Relaxed structures: Pa-3 MgTe2(100) on P213 RuGe(100)

1 cell of MgTe2(100) on 2 of RuGe(100), with [001] along [011]; the film is strained by −2.8% and −2.8% in the plane and +2.2% along its normal. The learned potential PET-MAD placed the film on the substrate, for up to three pairs of terminations. DFT then relaxed up to 6 Å on each side of the interface, with the rest of the substrate held and the rest of the film rigid, and the same atoms of each slab alone.

The interface (40 Ge, 14 Mg, 40 Ru and 28 Te atoms), relaxed in r2SCAN+rVV10:
122
Lattice="4.8428 4.8428 0 -4.8428 4.8428 0 0 0 61.44" pbc="T T F"
Ge 0.853 3.149 6.744
Ge 0.853 7.992 6.744
Ru -3.267 5.581 6.843
Ru 1.576 5.581 6.843
Ge -0.852 5.588 7.469
Ge 3.991 5.588 7.469
Ru -1.673 3.103 7.728
Ru -1.673 7.946 7.728
Ru 0.627 4.194 9.048
Ru 0.627 9.036 9.048
Ge 1.654 1.68 9.134
Ge 1.654 6.523 9.134
Ge -1.631 4.062 9.996
Ge 3.212 4.062 9.996
Ru -0.614 1.804 10.156
Ru -0.613 6.646 10.156
Ru -3.036 5.476 11.387
Ru 1.807 5.476 11.387
Ge 0.792 3.213 11.571
Ge 0.792 8.056 11.571
Ge -0.792 0.792 12.408
Ge -0.792 5.635 12.408
Ru -1.8 3.042 12.579
Ru 3.042 3.042 12.579
Ru -4.222 4.222 13.821
Ru 0.621 4.222 13.821
Ge 1.629 1.629 13.992
Ge 1.63 6.472 13.992
Ge -1.629 4.051 14.83
Ge 3.213 4.051 14.83
Ru -0.621 1.8 15.001
Ru -0.621 6.643 15.001
Ru -3.042 5.464 16.243
Ru 1.8 5.464 16.243
Ge 0.792 3.213 16.414
Ge 0.792 8.056 16.414
Ge -0.792 0.792 17.251
Ge -0.792 5.635 17.251
Ru -1.8 3.042 17.422
Ru 3.042 3.042 17.422
Ru -4.222 4.222 18.664
Ru 0.621 4.222 18.664
Ge 1.629 1.629 18.835
Ge 1.63 6.472 18.835
Ge -1.629 4.051 19.672
Ge 3.213 4.051 19.672
Ru -0.621 1.8 19.844
Ru -0.621 6.643 19.844
Ru -3.042 5.464 21.085
Ru 1.8 5.464 21.085
Ge 0.792 3.213 21.256
Ge 0.792 8.056 21.256
Ge -0.792 0.792 22.094
Ge -0.792 5.635 22.094
Ru -1.8 3.042 22.265
Ru 3.042 3.042 22.265
Ru -4.222 4.222 23.507
Ru 0.621 4.222 23.507
Ge 1.629 1.629 23.678
Ge 1.63 6.472 23.678
Ge -1.632 4.065 24.519
Ge 3.205 4.062 24.521
Ru -0.621 1.797 24.673
Ru -0.624 6.641 24.665
Ru -3.049 5.471 25.916
Ru 1.791 5.477 25.919
Ge 0.761 3.216 26.107
Ge 0.747 8.068 26.092
Ru -1.828 3.07 26.991
Ru 3.027 3.075 27.008
Ge -0.793 5.638 26.966
Ge 4.05 5.623 26.967
Ru -4.112 4.213 28.369
Ru 0.729 4.205 28.359
Ge 1.582 6.549 28.593
Ge 1.587 1.716 28.677
Ge -1.686 4.204 29.231
Ge 3.193 4.197 29.266
Ru -0.821 1.835 29.393
Ru -0.795 6.653 29.384
Mg 0.538 8.569 31.189
Mg 1.103 3.019 31.351
Te -0.3 5.709 31.727
Te -1.697 2.038 31.806
Te -2.868 5.552 32.916
Te 3.179 4.347 32.985
Te -0.379 3.034 34.924
Te 0.63 6.817 34.976
Mg -1.751 5.445 35.85
Mg 3.066 5.501 35.855
Te 1.759 3.055 36.66
Te 0.668 8.993 36.661
Te -0.664 5.474 38.6
Te 3.087 6.572 38.6
Mg 0.663 3.054 39.427
Mg 0.662 7.897 39.431
Te 3.083 4.375 40.258
Te -2.859 5.475 40.263
Te -0.435 3.052 42.194
Te 0.662 6.797 42.198
Mg -1.758 5.475 43.028
Mg 3.088 5.473 43.025
Te 1.759 3.055 43.857
Te 0.668 8.993 43.857
Te -0.664 5.474 45.796
Te 3.087 6.572 45.796
Mg 0.663 3.054 46.623
Mg 0.662 7.897 46.627
Te 3.083 4.375 47.454
Te -2.859 5.475 47.459
Te -0.435 3.052 49.39
Te 0.662 6.797 49.394
Mg -1.71 5.46 50.272
Mg 3.07 5.524 50.268
Te 1.8 3.054 50.981
Te -4.181 4.192 50.981
Te -0.698 5.43 53.097
Te 3.041 6.528 53.095
Mg 0.755 2.936 53.603
Mg 0.554 7.993 53.602
Te 3.004 4.296 54.733
Te -2.927 5.396 54.74

The strained slab of Pa-3 MgTe2(100) alone (14 Mg and 28 Te atoms), relaxed in r2SCAN+rVV10:
42
Lattice="4.8428 4.8428 0 -4.8428 4.8428 0 0 0 38.4" pbc="T T F"
Te -1.715 1.817 7.446
Te -0.67 5.616 7.446
Mg 0.499 3.231 8.585
Mg 0.743 7.831 8.586
Te 3.065 4.455 9.116
Te -2.876 5.554 9.115
Te -0.536 3.096 11.227
Te 0.601 6.801 11.23
Mg -1.87 5.532 11.948
Mg 3.038 5.467 11.949
Te 1.693 3.095 12.831
Te 0.602 9.033 12.832
Te -0.73 5.514 14.77
Te 3.022 6.612 14.77
Mg 0.597 3.094 15.598
Mg 0.596 7.938 15.601
Te 3.017 4.415 16.428
Te -2.925 5.515 16.433
Te -0.501 3.092 18.365
Te 0.596 6.837 18.368
Mg -1.823 5.515 19.198
Mg 3.022 5.513 19.196
Te 1.693 3.095 20.027
Te 0.602 9.033 20.028
Te -0.73 5.514 21.966
Te 3.022 6.612 21.966
Mg 0.597 3.094 22.794
Mg 0.596 7.938 22.798
Te 3.017 4.415 23.624
Te -2.925 5.515 23.63
Te -0.501 3.092 25.561
Te 0.596 6.837 25.565
Mg -1.775 5.5 26.442
Mg 3.004 5.564 26.439
Te 1.734 3.094 27.152
Te 0.597 9.075 27.152
Te -0.764 5.47 29.268
Te 2.975 6.569 29.265
Mg 0.689 2.976 29.774
Mg 0.488 8.033 29.773
Te 2.938 4.336 30.904
Te -2.993 5.436 30.911
